Relaxed structures from a DFT study of these cases:
- bis(cyclopentadienyl)ruthenium adsorbed on a full inhibitor layer of acetylacetone (enol) (bound by Hacac → C5H7O2* + ½ H2; 2.5 per nm²) on bare Ru(0001)
- the reaction RuCp2 → C10H9Ru* + H* (by C-H scission; RuCp2 = bis(cyclopentadienyl)ruthenium) at a full inhibitor layer of acetylacetone (enol) (bound by Hacac → C5H7O2* + ½ H2; 2.5 per nm²) on bare Ru(0001)
- the reaction [C5H6O2]H* + RuCp2 → [C5H6O2]Ru(C5H5)* + CpH (RuCp2 = bis(cyclopentadienyl)ruthenium) at a full inhibitor layer of acetylacetone (enol) (bound by Hacac → C5H7O2* + ½ H2; 2.5 per nm²) on bare Ru(0001)
- bis(cyclopentadienyl)ruthenium adsorbed on a full inhibitor layer of acetylacetone (enol) (bound by Hacac → C5H7O2* + ½ H2; 2.5 per nm²), less one molecule per cell, on bare Ru(0001)
- the reaction RuCp2 → C10H9Ru* + H* (by C-H scission; RuCp2 = bis(cyclopentadienyl)ruthenium) at a full inhibitor layer of acetylacetone (enol) (bound by Hacac → C5H7O2* + ½ H2; 2.5 per nm²), less one molecule per cell, on bare Ru(0001)
- the reaction [C5H6O2]H* + RuCp2 → [C5H6O2]Ru(C5H5)* + CpH (RuCp2 = bis(cyclopentadienyl)ruthenium) at a full inhibitor layer of acetylacetone (enol) (bound by Hacac → C5H7O2* + ½ H2; 2.5 per nm²), less one molecule per cell, on bare Ru(0001)

They can include metastable forms and reference structures, such as a clean host or a free molecule. Learned potentials proposed many of the starting structures, and made any amorphous part.

A slab (C30H38O8Ru101), relaxed in r2SCAN+rVV10 with the first 50 atoms held:
177
Lattice="13.485 0 0 -6.7425 11.6784 0 0 0 27.5" pbc="T T F"
Ru 0 1.557 6
Ru 2.697 1.557 6
Ru 5.394 1.557 6
Ru 8.091 1.557 6
Ru 10.788 1.557 6
Ru -1.349 3.893 6
Ru 1.348 3.893 6
Ru 4.045 3.893 6
Ru 6.742 3.893 6
Ru 9.439 3.893 6
Ru -2.697 6.229 6
Ru 0 6.229 6
Ru 2.697 6.229 6
Ru 5.394 6.229 6
Ru 8.091 6.229 6
Ru -4.046 8.564 6
Ru -1.349 8.564 6
Ru 1.348 8.564 6
Ru 4.045 8.564 6
Ru 6.742 8.564 6
Ru -5.394 10.9 6
Ru -2.697 10.9 6
Ru 0 10.9 6
Ru 2.697 10.9 6
Ru 5.394 10.9 6
Ru 1.348 0.779 8.126
Ru 4.045 0.779 8.126
Ru 6.742 0.779 8.126
Ru 9.439 0.779 8.126
Ru 12.136 0.779 8.126
Ru 0 3.114 8.126
Ru 2.697 3.114 8.126
Ru 5.394 3.114 8.126
Ru 8.091 3.114 8.126
Ru 10.788 3.114 8.126
Ru -1.349 5.45 8.126
Ru 1.348 5.45 8.126
Ru 4.045 5.45 8.126
Ru 6.742 5.45 8.126
Ru 9.439 5.45 8.126
Ru -2.697 7.786 8.126
Ru 0 7.786 8.126
Ru 2.697 7.786 8.126
Ru 5.394 7.786 8.126
Ru 8.091 7.786 8.126
Ru -4.046 10.121 8.126
Ru -1.349 10.121 8.126
Ru 1.348 10.121 8.126
Ru 4.045 10.121 8.126
Ru 6.742 10.121 8.126
Ru 5.393 1.559 10.245
Ru -1.343 3.895 10.249
Ru 1.355 3.895 10.241
Ru 4.042 3.895 10.239
Ru 2.711 6.224 10.244
Ru 5.398 6.228 10.238
Ru -1.351 8.567 10.248
Ru 1.353 8.572 10.248
Ru 0.013 10.913 10.24
Ru 2.714 10.905 10.225
Ru 2.69 1.546 10.252
Ru 0 1.552 10.254
Ru 8.103 1.552 10.26
Ru 10.786 1.552 10.254
Ru 6.749 3.898 10.257
Ru 9.44 3.898 10.255
Ru -2.708 6.229 10.251
Ru 0.009 6.221 10.255
Ru 8.09 6.242 10.26
Ru -4.053 8.554 10.258
Ru 4.041 8.557 10.275
Ru 6.744 8.568 10.282
Ru -5.404 10.902 10.26
Ru -2.704 10.904 10.252
Ru 5.383 10.903 10.255
Ru 1.331 0.794 12.337
Ru 4.029 0.825 12.311
Ru 6.703 0.783 12.29
Ru 12.143 0.768 12.285
Ru -0.009 3.109 12.271
Ru 2.697 3.116 12.261
Ru 5.403 3.115 12.256
Ru 8.092 3.113 12.319
Ru 10.84 3.106 12.278
Ru -1.329 5.435 12.271
Ru 6.748 5.429 12.28
Ru -2.656 7.776 12.294
Ru -0.013 7.791 12.252
Ru 2.67 7.806 12.309
Ru 5.375 7.776 12.328
Ru -4.033 10.119 12.29
Ru -1.344 10.125 12.259
Ru 1.311 10.102 12.317
Ru 4.066 10.131 12.29
Ru 6.683 10.144 12.305
Ru 4.095 5.376 12.446
Ru 9.475 5.424 12.351
Ru 1.308 5.455 12.354
Ru 8.061 7.823 12.432
Ru 9.5 0.805 12.467
O 6.794 0.648 14.39
C 4.821 5.824 14.437
C 2.326 6.222 14.449
O 2.553 7.539 14.414
O -2.79 7.717 14.4
C 8.184 9.003 14.448
C 0.809 10.071 14.45
C 1.074 11.47 14.436
O 1.475 0.99 14.473
C 3.854 1.072 14.477
C 9.408 1.738 14.458
O 8.304 2.635 14.509
C 3.479 5.347 14.528
C 9.776 5.527 14.519
C 1.007 5.7 14.526
C -3.878 6.943 14.459
O 5.044 7.228 14.532
H -3.383 9.078 14.546
O -4.133 9.781 14.458
H 6.724 10.629 14.52
H -2.77 11.657 14.492
C 9.148 0.337 14.567
H 7.508 2.009 14.578
H 11.07 3.157 14.607
H 6.884 5.093 14.561
H 4.1 7.601 14.6
C 8.322 7.594 14.582
H -0.223 9.829 14.715
H -2.71 5.238 14.84
H 0.231 6.4 14.815
H 3.311 4.353 14.929
H 0.891 4.703 14.936
H 1.543 9.407 14.895
C 2.572 1.442 15.003
H 4.687 1.549 14.985
H 8.984 4.946 14.984
H 7.501 7.05 15.026
H 3.173 11.374 14.988
C 10.613 2.308 15.137
H 5.648 3.981 15.128
C 5.918 5.038 15.092
C 7.041 9.731 15.082
H 11.382 1.543 15.228
H 6.19 9.07 15.217
H 0.367 1.793 15.284
H -0.853 7.942 15.662
O 0.111 2.429 16.023
C 2.461 2.317 16.131
H 10.338 2.671 16.135
H 6.087 5.405 16.113
H 7.379 10.115 16.053
H -1.022 11.614 16.4
H 3.366 2.613 16.644
C 1.257 2.781 16.592
C -0.786 7.785 16.725
H -3.519 10.702 16.825
H -2.83 7.004 17.192
H 1.296 8.42 17.239
H 0.608 4.636 17.392
C -1.438 11.33 17.355
C -1.849 7.29 17.541
C 0.339 8.042 17.565
C -2.763 10.846 17.583
C 1.103 3.72 17.73
H 2.065 3.973 18.169
Ru -1.327 9.31 18.181
H 0.46 3.275 18.493
C -0.763 11.371 18.613
H 6.998 0.013 18.775
C -1.383 7.248 18.891
C -0.031 7.712 18.906
C -2.905 10.587 18.981
H -3.79 10.211 19.47
C -1.668 10.912 19.619
H -1.951 6.923 19.749
H 0.6 7.799 19.778
H -1.457 10.828 20.674

A slab (C30H38O8Ru101), relaxed in r2SCAN+rVV10 with the first 50 atoms held:
177
Lattice="13.485 0 0 -6.7425 11.6784 0 0 0 27.5" pbc="T T F"
Ru 0 1.557 6
Ru 2.697 1.557 6
Ru 5.394 1.557 6
Ru 8.091 1.557 6
Ru 10.788 1.557 6
Ru -1.349 3.893 6
Ru 1.348 3.893 6
Ru 4.045 3.893 6
Ru 6.742 3.893 6
Ru 9.439 3.893 6
Ru -2.697 6.229 6
Ru 0 6.229 6
Ru 2.697 6.229 6
Ru 5.394 6.229 6
Ru 8.091 6.229 6
Ru -4.046 8.564 6
Ru -1.349 8.564 6
Ru 1.348 8.564 6
Ru 4.045 8.564 6
Ru 6.742 8.564 6
Ru -5.394 10.9 6
Ru -2.697 10.9 6
Ru 0 10.9 6
Ru 2.697 10.9 6
Ru 5.394 10.9 6
Ru 1.348 0.779 8.126
Ru 4.045 0.779 8.126
Ru 6.742 0.779 8.126
Ru 9.439 0.779 8.126
Ru 12.136 0.779 8.126
Ru 0 3.114 8.126
Ru 2.697 3.114 8.126
Ru 5.394 3.114 8.126
Ru 8.091 3.114 8.126
Ru 10.788 3.114 8.126
Ru -1.349 5.45 8.126
Ru 1.348 5.45 8.126
Ru 4.045 5.45 8.126
Ru 6.742 5.45 8.126
Ru 9.439 5.45 8.126
Ru -2.697 7.786 8.126
Ru 0 7.786 8.126
Ru 2.697 7.786 8.126
Ru 5.394 7.786 8.126
Ru 8.091 7.786 8.126
Ru -4.046 10.121 8.126
Ru -1.349 10.121 8.126
Ru 1.348 10.121 8.126
Ru 4.045 10.121 8.126
Ru 6.742 10.121 8.126
Ru 0 1.553 10.249
Ru 2.681 1.557 10.236
Ru 5.4 1.56 10.237
Ru 1.356 3.896 10.241
Ru 2.71 6.22 10.246
Ru 5.397 6.226 10.239
Ru -1.348 8.566 10.249
Ru 1.352 8.572 10.247
Ru -2.699 10.889 10.243
Ru 0.013 10.91 10.238
Ru 2.714 10.904 10.226
Ru 8.102 1.552 10.26
Ru 10.785 1.551 10.255
Ru -1.343 3.892 10.253
Ru 4.033 3.899 10.25
Ru 6.75 3.897 10.256
Ru 9.442 3.897 10.258
Ru -2.707 6.227 10.251
Ru 0.011 6.218 10.259
Ru 8.094 6.241 10.261
Ru -4.051 8.554 10.256
Ru 4.042 8.557 10.27
Ru 6.744 8.564 10.279
Ru -5.401 10.901 10.259
Ru 5.381 10.901 10.251
Ru 5.414 3.123 12.248
Ru 1.311 0.781 12.325
Ru 4.037 0.792 12.27
Ru 6.704 0.782 12.284
Ru 12.141 0.77 12.281
Ru 2.729 3.046 12.33
Ru -0.009 3.104 12.272
Ru 8.091 3.116 12.319
Ru 10.846 3.104 12.28
Ru -1.327 5.433 12.273
Ru 6.751 5.43 12.279
Ru -2.652 7.78 12.297
Ru -0.007 7.782 12.255
Ru 2.672 7.809 12.304
Ru 5.374 7.775 12.322
Ru -4.024 10.12 12.29
Ru -1.346 10.13 12.26
Ru 1.305 10.104 12.317
Ru 4.063 10.132 12.286
Ru 6.682 10.139 12.305
Ru 9.479 5.426 12.354
Ru 1.312 5.453 12.358
Ru 8.068 7.818 12.42
Ru 9.493 0.81 12.47
Ru 4.098 5.388 12.452
H 3.989 0.889 14.112
C 3.545 1.966 14.157
O 6.762 0.664 14.387
C 4.84 5.877 14.439
O 2.563 7.582 14.408
O -2.78 7.734 14.404
C 8.197 9.028 14.441
H 6.649 10.594 14.403
C 1.04 11.484 14.439
O 1.43 0.944 14.451
C 9.379 1.75 14.46
O 8.274 2.646 14.505
C 3.501 5.402 14.536
C 9.776 5.548 14.523
C 1.026 5.737 14.537
C 2.342 6.266 14.454
C -3.869 6.965 14.463
O 5.054 7.284 14.513
O -4.129 9.811 14.458
C 0.784 10.082 14.45
C 9.117 0.35 14.573
H 7.476 2.018 14.57
H 11.015 3.189 14.601
H 6.905 5.155 14.564
C 8.332 7.62 14.576
H 4.107 7.652 14.585
H -3.375 9.121 14.559
H 4.294 2.531 14.717
H -0.242 9.823 14.721
H -2.711 5.257 14.847
H 0.251 6.444 14.817
C 2.308 1.797 14.889
H 3.333 4.412 14.935
H 1.53 9.43 14.893
H 0.92 4.75 14.977
H 8.983 4.971 14.991
H 7.508 7.081 15.02
C 7.025 9.748 15.022
H 3.138 11.388 15.001
C 10.578 2.333 15.137
C 5.947 5.116 15.107
H 11.359 1.584 15.235
H 5.689 4.06 15.191
H 6.205 9.061 15.209
H -2.078 11.248 15.495
H 0.311 1.05 15.56
H -0.944 7.879 15.817
H 7.335 10.229 15.957
C 2.051 2.474 16.117
H 10.296 2.696 16.134
H 6.124 5.519 16.113
O -0.031 1.416 16.434
H 2.808 3.125 16.531
C -2.141 11.343 16.567
C 0.907 2.266 16.838
C -0.948 7.958 16.891
H -4.218 10.661 17.026
H 6.629 0.447 17.097
C 5.65 0.128 17.42
H -3.012 7.255 17.392
H 1.09 8.738 17.383
C -3.269 11.027 17.384
C -2.059 7.634 17.729
C 0.117 8.418 17.724
Ru -1.594 9.751 17.946
H -0.336 3.495 18.032
C 0.6 2.938 18.124
H 1.394 3.622 18.414
C -2.918 11.29 18.743
C 5.171 0.093 18.766
H 0.456 2.192 18.908
C -1.681 7.895 19.083
C -0.336 8.38 19.079
H 5.726 0.382 19.645
H -3.557 11.152 19.602
H 0.237 8.665 19.948
H -2.299 7.749 19.955

A slab (C20H28O8Ru100), relaxed in r2SCAN+rVV10 with the first 50 atoms held:
156
Lattice="13.485 0 0 -6.7425 11.6784 0 0 0 27.5" pbc="T T F"
Ru 0 1.557 6
Ru 2.697 1.557 6
Ru 5.394 1.557 6
Ru 8.091 1.557 6
Ru 10.788 1.557 6
Ru -1.349 3.893 6
Ru 1.348 3.893 6
Ru 4.045 3.893 6
Ru 6.742 3.893 6
Ru 9.439 3.893 6
Ru -2.697 6.229 6
Ru 0 6.229 6
Ru 2.697 6.229 6
Ru 5.394 6.229 6
Ru 8.091 6.229 6
Ru -4.046 8.564 6
Ru -1.349 8.564 6
Ru 1.348 8.564 6
Ru 4.045 8.564 6
Ru 6.742 8.564 6
Ru -5.394 10.9 6
Ru -2.697 10.9 6
Ru 0 10.9 6
Ru 2.697 10.9 6
Ru 5.394 10.9 6
Ru 1.348 0.779 8.126
Ru 4.045 0.779 8.126
Ru 6.742 0.779 8.126
Ru 9.439 0.779 8.126
Ru 12.136 0.779 8.126
Ru 0 3.114 8.126
Ru 2.697 3.114 8.126
Ru 5.394 3.114 8.126
Ru 8.091 3.114 8.126
Ru 10.788 3.114 8.126
Ru -1.349 5.45 8.126
Ru 1.348 5.45 8.126
Ru 4.045 5.45 8.126
Ru 6.742 5.45 8.126
Ru 9.439 5.45 8.126
Ru -2.697 7.786 8.126
Ru 0 7.786 8.126
Ru 2.697 7.786 8.126
Ru 5.394 7.786 8.126
Ru 8.091 7.786 8.126
Ru -4.046 10.121 8.126
Ru -1.349 10.121 8.126
Ru 1.348 10.121 8.126
Ru 4.045 10.121 8.126
Ru 6.742 10.121 8.126
Ru -0.001 1.553 10.249
Ru 2.683 1.557 10.238
Ru 5.398 1.561 10.238
Ru 1.358 3.895 10.246
Ru -2.707 6.227 10.25
Ru 2.709 6.22 10.247
Ru 5.398 6.226 10.239
Ru -1.349 8.566 10.249
Ru 1.352 8.573 10.246
Ru -2.7 10.889 10.243
Ru 0.013 10.911 10.237
Ru 2.714 10.903 10.225
Ru 10.785 1.55 10.255
Ru 8.103 1.551 10.261
Ru -1.343 3.891 10.253
Ru 4.032 3.899 10.251
Ru 6.75 3.897 10.257
Ru 9.441 3.897 10.257
Ru 0.012 6.216 10.259
Ru 8.094 6.241 10.261
Ru -4.051 8.553 10.257
Ru 4.044 8.558 10.269
Ru 6.745 8.564 10.278
Ru -5.401 10.9 10.259
Ru 5.381 10.902 10.252
Ru 5.412 3.123 12.249
Ru 1.311 0.78 12.324
Ru 4.035 0.793 12.273
Ru 6.7 0.783 12.284
Ru 12.14 0.772 12.283
Ru 2.727 3.047 12.333
Ru -0.009 3.104 12.275
Ru 8.09 3.114 12.32
Ru 10.844 3.101 12.28
Ru -1.328 5.43 12.272
Ru 6.751 5.43 12.279
Ru -2.65 7.777 12.297
Ru -0.007 7.78 12.251
Ru 2.676 7.815 12.3
Ru 5.378 7.777 12.321
Ru -4.024 10.118 12.29
Ru -1.345 10.13 12.258
Ru 1.301 10.104 12.315
Ru 4.064 10.135 12.286
Ru 6.683 10.139 12.305
Ru 9.48 5.425 12.352
Ru 1.312 5.46 12.364
Ru 8.073 7.818 12.418
Ru 9.487 0.808 12.474
Ru 4.098 5.391 12.452
H 4 0.847 14.144
C 3.566 1.925 14.177
O 6.719 0.665 14.391
O 1.429 0.943 14.448
C 4.833 5.886 14.438
O 2.582 7.616 14.405
O -2.747 7.73 14.416
C 0.716 10.074 14.438
H 6.671 10.581 14.415
C 0.985 11.474 14.441
C 9.35 1.723 14.465
O 8.256 2.633 14.504
C 3.488 5.423 14.532
C 9.795 5.545 14.519
C 1.012 5.806 14.541
C 2.34 6.304 14.454
C -3.838 6.964 14.467
O 5.062 7.29 14.51
C 8.228 9.026 14.453
H -3.346 9.107 14.54
O -4.097 9.805 14.459
C 9.07 0.325 14.567
H 7.451 2.016 14.571
H 10.992 3.145 14.628
H 6.894 5.155 14.569
C 8.36 7.618 14.574
H 4.118 7.668 14.582
H 4.309 2.506 14.727
H -0.322 9.821 14.676
H -2.694 5.24 14.834
H 0.25 6.538 14.805
C 2.311 1.798 14.878
H 3.31 4.435 14.928
H 1.445 9.408 14.89
H 0.879 4.824 14.987
H 8.998 4.973 14.986
H 7.537 7.078 15.017
C 7.061 9.749 15.042
H 3.082 11.352 14.997
C 5.934 5.118 15.109
H 11.322 1.53 15.242
C 10.548 2.287 15.155
H 5.672 4.063 15.189
H 6.248 9.06 15.249
H 0.282 1.109 15.512
H 7.391 10.242 15.963
C 2.03 2.518 16.081
H 6.109 5.52 16.116
H 10.266 2.636 16.156
O -0.081 1.511 16.363
H 2.781 3.179 16.491
C 0.859 2.355 16.768
H -0.402 3.656 17.862
C 0.517 3.085 18.015
H 1.315 3.762 18.311
H 0.322 2.376 18.823

A slab (C30H38O8Ru101), relaxed in r2SCAN+rVV10 with the first 50 atoms held:
177
Lattice="13.485 0 0 -6.7425 11.6784 0 0 0 27.5" pbc="T T F"
Ru 0 1.557 6
Ru 2.697 1.557 6
Ru 5.394 1.557 6
Ru 8.091 1.557 6
Ru 10.788 1.557 6
Ru -1.349 3.893 6
Ru 1.348 3.893 6
Ru 4.045 3.893 6
Ru 6.742 3.893 6
Ru 9.439 3.893 6
Ru -2.697 6.229 6
Ru 0 6.229 6
Ru 2.697 6.229 6
Ru 5.394 6.229 6
Ru 8.091 6.229 6
Ru -4.046 8.564 6
Ru -1.349 8.564 6
Ru 1.348 8.564 6
Ru 4.045 8.564 6
Ru 6.742 8.564 6
Ru -5.394 10.9 6
Ru -2.697 10.9 6
Ru 0 10.9 6
Ru 2.697 10.9 6
Ru 5.394 10.9 6
Ru 1.348 0.779 8.126
Ru 4.045 0.779 8.126
Ru 6.742 0.779 8.126
Ru 9.439 0.779 8.126
Ru 12.136 0.779 8.126
Ru 0 3.114 8.126
Ru 2.697 3.114 8.126
Ru 5.394 3.114 8.126
Ru 8.091 3.114 8.126
Ru 10.788 3.114 8.126
Ru -1.349 5.45 8.126
Ru 1.348 5.45 8.126
Ru 4.045 5.45 8.126
Ru 6.742 5.45 8.126
Ru 9.439 5.45 8.126
Ru -2.697 7.786 8.126
Ru 0 7.786 8.126
Ru 2.697 7.786 8.126
Ru 5.394 7.786 8.126
Ru 8.091 7.786 8.126
Ru -4.046 10.121 8.126
Ru -1.349 10.121 8.126
Ru 1.348 10.121 8.126
Ru 4.045 10.121 8.126
Ru 6.742 10.121 8.126
Ru -0.008 1.551 10.237
Ru 2.7 1.551 10.235
Ru 5.401 1.569 10.238
Ru 1.359 3.891 10.234
Ru 2.711 6.221 10.242
Ru 5.394 6.222 10.244
Ru 1.35 8.568 10.24
Ru -2.702 10.892 10.218
Ru 0.002 10.91 10.238
Ru 2.71 10.901 10.224
Ru 5.377 10.904 10.234
Ru 8.099 1.551 10.258
Ru 10.78 1.557 10.251
Ru -1.347 3.904 10.256
Ru 4.04 3.894 10.262
Ru 6.744 3.889 10.255
Ru 9.437 3.906 10.252
Ru -2.693 6.235 10.267
Ru -0.002 6.213 10.267
Ru 8.093 6.236 10.27
Ru -4.05 8.553 10.267
Ru -1.354 8.559 10.262
Ru 4.055 8.563 10.254
Ru 6.745 8.587 10.265
Ru -5.418 10.898 10.273
Ru 1.343 0.83 12.297
Ru 4.063 0.785 12.321
Ru 6.713 0.775 12.291
Ru 12.155 0.817 12.292
Ru -0.02 3.102 12.258
Ru 2.685 3.067 12.289
Ru 5.39 3.097 12.266
Ru 8.094 3.098 12.315
Ru 10.824 3.086 12.267
Ru -1.352 5.437 12.347
Ru 6.753 5.434 12.284
Ru 1.325 5.453 12.319
Ru 9.409 5.468 12.344
Ru 0.001 7.784 12.255
Ru 2.697 7.81 12.287
Ru 5.412 7.776 12.3
Ru 8.081 7.814 12.286
Ru -4.035 10.14 12.291
Ru -1.366 10.123 12.259
Ru 1.319 10.092 12.302
Ru 4.038 10.108 12.302
Ru 9.481 0.811 12.437
Ru 4.076 5.382 12.427
Ru -2.676 7.809 12.385
Ru 6.735 10.098 12.485
H 5.342 10.98 13.327
C -3.107 11.341 14.11
O 2.068 1.521 14.195
H -3.995 10.66 14.243
O 6.81 0.606 14.403
H 7.045 5.069 14.376
C 4.987 5.865 14.384
C -2.819 6.174 14.434
C 2.525 6.268 14.43
O 5.21 7.258 14.429
O 2.738 7.583 14.385
C 0.836 10.03 14.428
C 1.093 11.431 14.432
C 9.168 0.305 14.539
C 3.306 1.038 14.456
C 9.427 1.706 14.455
O 8.319 2.595 14.516
C 3.657 5.392 14.55
O -1.687 5.481 14.463
C 9.398 5.524 14.502
C 1.19 5.789 14.454
C 7.091 9.945 14.545
H 7.524 1.965 14.581
H 4.284 7.654 14.56
H -0.199 9.769 14.645
H -2.228 10.965 14.63
H 11.048 3.173 14.684
H 0.5 6.592 14.666
C -2.738 7.608 14.765
H -3.66 8.179 14.763
H 3.495 4.399 14.943
H 9.397 4.518 14.896
H 8.618 6.15 14.915
H 1.555 9.352 14.873
H 3.216 11.339 14.906
H 0.989 4.851 14.963
C 6.119 5.091 14.981
H 7.537 7.797 14.974
C 10.634 2.268 15.15
H 5.821 4.052 15.13
H 0.212 0.409 15.178
H 11.426 1.518 15.179
C 7.586 8.827 15.303
C -6.24 11.079 15.425
C 4.061 1.72 15.491
H 5.094 1.429 15.621
H 1.812 2.469 15.557
H -0.974 6.335 15.62
C -1.857 7.97 15.779
H 3.205 9.361 15.818
H 6.402 5.544 15.94
H 10.356 2.546 16.176
O -0.91 7.158 16.2
H -2.798 9.831 16.292
C 3.492 2.563 16.39
O 2.19 2.914 16.356
C -5.341 9.275 16.546
C -1.976 9.197 16.607
Ru 6.044 9.702 16.583
H -1.038 9.758 16.598
C -5.538 10.692 16.612
C 3.859 9.429 16.669
H 4.4 7.283 17.013
H 3.893 11.618 17.156
C 4.493 8.319 17.304
H -4.866 8.658 17.295
H 4.176 4.286 17.433
C 4.223 10.615 17.376
H -5.235 11.346 17.418
H 5.267 2.884 17.538
C 4.224 3.195 17.519
H -2.14 8.89 17.644
C 5.248 8.816 18.407
H 3.751 2.933 18.468
C 5.082 10.234 18.452
H 5.844 8.226 19.087
H 5.533 10.903 19.17

A slab (C30H38O8Ru101), relaxed in r2SCAN+rVV10 with the first 50 atoms held:
177
Lattice="13.485 0 0 -6.7425 11.6784 0 0 0 27.5" pbc="T T F"
Ru 0 1.557 6
Ru 2.697 1.557 6
Ru 5.394 1.557 6
Ru 8.091 1.557 6
Ru 10.788 1.557 6
Ru -1.349 3.893 6
Ru 1.348 3.893 6
Ru 4.045 3.893 6
Ru 6.742 3.893 6
Ru 9.439 3.893 6
Ru -2.697 6.229 6
Ru 0 6.229 6
Ru 2.697 6.229 6
Ru 5.394 6.229 6
Ru 8.091 6.229 6
Ru -4.046 8.564 6
Ru -1.349 8.564 6
Ru 1.348 8.564 6
Ru 4.045 8.564 6
Ru 6.742 8.564 6
Ru -5.394 10.9 6
Ru -2.697 10.9 6
Ru 0 10.9 6
Ru 2.697 10.9 6
Ru 5.394 10.9 6
Ru 1.348 0.779 8.126
Ru 4.045 0.779 8.126
Ru 6.742 0.779 8.126
Ru 9.439 0.779 8.126
Ru 12.136 0.779 8.126
Ru 0 3.114 8.126
Ru 2.697 3.114 8.126
Ru 5.394 3.114 8.126
Ru 8.091 3.114 8.126
Ru 10.788 3.114 8.126
Ru -1.349 5.45 8.126
Ru 1.348 5.45 8.126
Ru 4.045 5.45 8.126
Ru 6.742 5.45 8.126
Ru 9.439 5.45 8.126
Ru -2.697 7.786 8.126
Ru 0 7.786 8.126
Ru 2.697 7.786 8.126
Ru 5.394 7.786 8.126
Ru 8.091 7.786 8.126
Ru -4.046 10.121 8.126
Ru -1.349 10.121 8.126
Ru 1.348 10.121 8.126
Ru 4.045 10.121 8.126
Ru 6.742 10.121 8.126
Ru -0.008 1.551 10.236
Ru 2.702 1.551 10.235
Ru 5.4 1.57 10.238
Ru 1.361 3.891 10.236
Ru 2.711 6.222 10.242
Ru 5.394 6.223 10.245
Ru 1.35 8.567 10.24
Ru -2.702 10.891 10.218
Ru 0.002 10.91 10.237
Ru 2.71 10.901 10.224
Ru 5.377 10.903 10.234
Ru 8.099 1.551 10.258
Ru 10.78 1.557 10.25
Ru -1.347 3.904 10.255
Ru 4.039 3.894 10.263
Ru 6.744 3.889 10.256
Ru 9.437 3.906 10.252
Ru -2.694 6.235 10.266
Ru -0.003 6.213 10.266
Ru 8.093 6.236 10.269
Ru -4.051 8.553 10.266
Ru -1.354 8.559 10.262
Ru 4.055 8.564 10.254
Ru 6.744 8.586 10.264
Ru -5.418 10.898 10.274
Ru 1.343 0.83 12.293
Ru 4.066 0.784 12.325
Ru 6.713 0.774 12.29
Ru 12.154 0.818 12.292
Ru -0.022 3.103 12.257
Ru 2.68 3.059 12.297
Ru 5.392 3.097 12.266
Ru 8.094 3.098 12.315
Ru 10.824 3.086 12.267
Ru -1.352 5.437 12.346
Ru 6.754 5.436 12.284
Ru 1.325 5.453 12.317
Ru 9.409 5.47 12.342
Ru 0.001 7.784 12.255
Ru 2.697 7.81 12.287
Ru 5.412 7.777 12.301
Ru 8.081 7.815 12.285
Ru -4.035 10.139 12.291
Ru -1.365 10.122 12.258
Ru 1.319 10.091 12.302
Ru 4.037 10.109 12.303
Ru 9.481 0.812 12.435
Ru 4.076 5.383 12.423
Ru -2.677 7.81 12.385
Ru 6.736 10.099 12.482
H 5.34 10.979 13.324
C -3.118 11.364 14.121
O 2.09 1.583 14.169
H -4.012 10.698 14.253
O 6.811 0.605 14.401
C 3.324 1.076 14.435
H 7.051 5.074 14.367
C 4.992 5.87 14.385
C -2.82 6.18 14.433
C 2.529 6.264 14.432
O 5.213 7.263 14.433
O 2.737 7.58 14.386
C 0.836 10.029 14.429
C 1.094 11.43 14.431
C 9.169 0.305 14.536
C 9.427 1.706 14.454
O 8.319 2.595 14.516
C 3.664 5.393 14.55
O -1.687 5.486 14.464
C 9.397 5.53 14.5
C 1.197 5.778 14.456
C 7.097 9.97 14.543
H 7.525 1.964 14.581
H 4.286 7.657 14.562
H -0.2 9.771 14.646
H -2.245 10.984 14.645
H 11.046 3.175 14.685
H 0.503 6.577 14.669
C -2.738 7.614 14.764
H -3.661 8.185 14.764
H 3.508 4.397 14.938
H 9.395 4.524 14.896
H 8.617 6.158 14.911
H 1.553 9.351 14.874
H 3.218 11.339 14.901
H 1.001 4.838 14.963
C 6.126 5.096 14.975
H 7.545 7.827 14.998
H 0.217 0.443 15.15
C 10.634 2.268 15.149
H 5.829 4.057 15.127
H 11.427 1.519 15.176
C 7.592 8.861 15.314
C -6.237 11.116 15.411
C 4.083 1.753 15.473
H 5.117 1.463 15.597
H 1.827 2.491 15.568
H -0.975 6.339 15.609
C -1.854 7.974 15.776
H 3.221 9.358 15.806
H 6.416 5.549 15.932
H 10.357 2.543 16.176
O -0.906 7.162 16.191
H -2.79 9.837 16.29
C 3.515 2.579 16.388
O 2.21 2.922 16.371
C -1.972 9.199 16.607
C -5.337 9.326 16.553
Ru 6.048 9.747 16.579
H -1.031 9.756 16.602
C -5.536 10.743 16.603
C 3.87 9.447 16.659
H 4.443 7.315 17.035
H 3.867 11.644 17.119
C 4.518 8.356 17.313
H -4.861 8.718 17.31
H 4.192 4.293 17.449
C 4.213 10.648 17.352
H -5.233 11.407 17.4
H 5.298 2.9 17.524
C 4.252 3.202 17.519
H -2.141 8.89 17.643
C 5.26 8.88 18.413
C 5.072 10.296 18.437
H 3.79 2.921 18.468
H 5.859 8.308 19.104
H 5.506 10.982 19.149
